Relaxed crystal structures

LiTiSi2O6 (C2/c), relaxed in r2SCAN:
{"group": "C2/c", "cell": {"a": 9.673, "b": 8.787, "c": 5.314, "beta": 109.74}, "sites": [["Li", "4e", 0, 0.2443, 0.25], ["Ti", "4e", 0, 0.5946, 0.25], ["Si", "8f", 0.2003, 0.0897, 0.726], ["O", "8f", 0.1197, 0.4126, 0.16], ["O", "8f", 0.1263, 0.2546, 0.6619], ["O", "8f", 0.1439, -0.0022, 0.4433]]}

Yb2Si2O7 (C2/m), relaxed in r2SCAN:
{"group": "C2/m", "cell": {"a": 6.79, "b": 8.922, "c": 4.702, "beta": 102.25}, "sites": [["Yb", "4g", 0, 0.3084, 0], ["Si", "4i", 0.2182, 0, 0.4094], ["O", "2c", 0, 0, 0.5], ["O", "4i", 0.3836, 0, 0.7147], ["O", "8j", 0.2347, 0.1504, 0.2183]]}

VSiO3 (C2/c), relaxed in r2SCAN:
{"group": "C2/c", "cell": {"a": 9.582, "b": 8.947, "c": 4.94, "beta": 100.05}, "sites": [["V", "4e", 0, 0.0938, 0.25], ["V", "4e", 0, 0.7292, 0.25], ["Si", "8f", 0.2, 0.4103, 0.2929], ["O", "8f", 0.1249, 0.2672, 0.1449], ["O", "8f", 0.1279, 0.0918, 0.6478], ["O", "8f", 0.1465, 0.4421, 0.5923]]}

MgVSi2O6 (C2/c), relaxed in r2SCAN:
{"group": "C2/c", "cell": {"a": 9.514, "b": 8.894, "c": 4.953, "beta": 101.12}, "sites": [["V", "4e", 0, 0.0868, 0.25], ["Mg", "4e", 0, 0.7268, 0.25], ["Si", "8f", 0.1986, 0.4084, 0.286], ["O", "8f", 0.118, 0.2676, 0.1313], ["O", "8f", 0.128, 0.0988, 0.6492], ["O", "8f", 0.1465, 0.4419, 0.5848]]}

Co2SiO4 (Pnma), relaxed in r2SCAN:
{"group": "Pnma", "cell": {"a": 10.221, "b": 5.978, "c": 4.783}, "sites": [["Co", "4a", 0, 0, 0], ["Co", "4c", 0.2251, 0.25, 0.4921], ["Si", "4c", 0.4054, 0.25, 0.9275], ["O", "4c", 0.0532, 0.25, 0.7143], ["O", "4c", 0.4079, 0.25, 0.2672], ["O", "8d", 0.1639, 0.5322, 0.2806]]}

LiMnSiO4 (Cmcm), relaxed in r2SCAN:
{"group": "Cmcm", "cell": {"a": 5.472, "b": 7.994, "c": 6.217}, "sites": [["Li", "4c", 0, 0.3273, 0.25], ["Mn", "4a", 0, 0, 0], ["Si", "4c", 0, 0.6536, 0.25], ["O", "8f", 0, 0.2316, 0.5357], ["O", "8g", 0.2384, 0.5271, 0.25]]}

CaCrSi2O6 (C2/c), relaxed in r2SCAN:
{"group": "C2/c", "cell": {"a": 9.95, "b": 9.236, "c": 5.209, "beta": 106.04}, "sites": [["Ca", "4e", 0, 0.198, 0.25], ["Cr", "4e", 0, 0.5942, 0.25], ["Si", "8f", 0.2144, 0.0927, 0.7759], ["O", "8f", 0.1171, 0.4046, 0.1362], ["O", "8f", 0.1386, 0.2414, 0.6741], ["O", "8f", 0.1545, 0.0219, 0.0176]]}

Sr2CuSi2O7 (P-421m), relaxed in r2SCAN:
{"group": "P-42_1m", "cell": {"a": 8.126, "c": 5.048}, "sites": [["Sr", "4e", 0.1662, 0.6662, 0.4919], ["Cu", "2a", 0, 0, 0], ["Si", "4e", 0.3637, 0.8637, 0.0363], ["O", "2c", 0, 0.5, 0.8488], ["O", "4e", 0.3651, 0.8651, 0.7194], ["O", "8f", 0.081, 0.1931, 0.8219]]}

Eu2MnSi2O7 (P-421m), relaxed in r2SCAN:
{"group": "P-42_1m", "cell": {"a": 8.118, "c": 5.139}, "sites": [["Eu", "4e", 0.1656, 0.6656, 0.4931], ["Mn", "2a", 0, 0, 0], ["Si", "4e", 0.3627, 0.8627, 0.0594], ["O", "2c", 0, 0.5, 0.8372], ["O", "4e", 0.3593, 0.8593, 0.7478], ["O", "8f", 0.0786, 0.1953, 0.7921]]}
